Relaxed structures from a DFT study of one Se atom on free-standing monolayer h-BN with a single N vacancy; the relaxed defect's two sides differ

They can include metastable forms, forms that only their symmetry keeps from distorting, and reference structures, such as a clean host or a free molecule. Many lattices were held, and may come from another functional. Learned potentials proposed many of the starting structures, and made any amorphous part.

A sheet (36 B, 35 N and 1 Se atoms, net moment 1 μB), relaxed in r2SCAN+rVV10:
72
Lattice="14.9898 0 0 -7.4949 12.9816 0 0 0 14" pbc="T T F"
B 6.26 0.711 6.031
B 8.76 0.711 6.031
N 6.26 2.153 6.017
N 8.76 2.154 6.017
B 7.51 2.875 6.001
N 5.011 4.317 6.018
N 7.51 4.318 5.992
N 10.01 4.317 6.017
B 3.762 5.038 6.033
B 6.261 5.039 6.002
B 8.76 5.039 6.001
B 11.259 5.038 6.032
N -3.732 6.481 6.014
N -1.233 6.481 6.034
N 1.265 6.481 6.034
N 3.763 6.481 6.015
N 6.261 6.483 6.016
N 8.759 6.483 6.015
B -2.482 7.202 6.022
B 0.016 7.202 6.026
B 2.514 7.202 6.023
B 5.012 7.203 6.031
B 7.51 7.205 6.048
B 10.009 7.203 6.03
N -2.482 8.644 6.031
N 0.016 8.644 6.012
N 2.514 8.644 6.031
B -1.233 9.365 6.024
B 1.265 9.365 6.024
N -1.233 10.808 6.031
N 1.265 10.808 6.031
B 0.016 11.529 6.021
N 0.015 12.972 6.013
N 3.761 2.153 6.14
N 11.259 2.153 6.141
B 5.01 2.874 6.051
B 10.01 2.874 6.051
N -2.482 4.317 6.087
N 2.512 4.316 6.087
B -1.233 5.04 6.094
B 1.264 5.04 6.094
N -4.98 8.646 6.082
N 5.012 8.647 6.082
N 7.511 8.647 6.135
B -3.73 9.365 6.089
B 3.761 9.366 6.089
B -2.481 11.528 6.09
B 2.512 11.528 6.09
N -2.484 12.97 6.084
N 2.514 12.971 6.083
B 3.766 0.709 6.183
B 11.254 0.71 6.184
B 2.513 2.878 6.184
B 12.506 2.878 6.186
N 0.015 4.32 6.163
B 6.259 9.365 6.178
B 8.763 9.365 6.178
N -3.728 10.806 6.158
N 3.76 10.806 6.158
B 0.015 2.887 6.319
B -4.969 11.523 6.311
B 5.001 11.523 6.315
N -1.235 2.166 6.372
N 1.265 2.165 6.366
N -6.219 10.802 6.358
N 6.251 10.803 6.359
N -4.969 12.966 6.365
N 4.999 12.967 6.37
B 1.331 0.748 6.611
B 13.686 0.751 6.624
B 7.511 11.456 6.602
Se -7.478 12.969 8.008
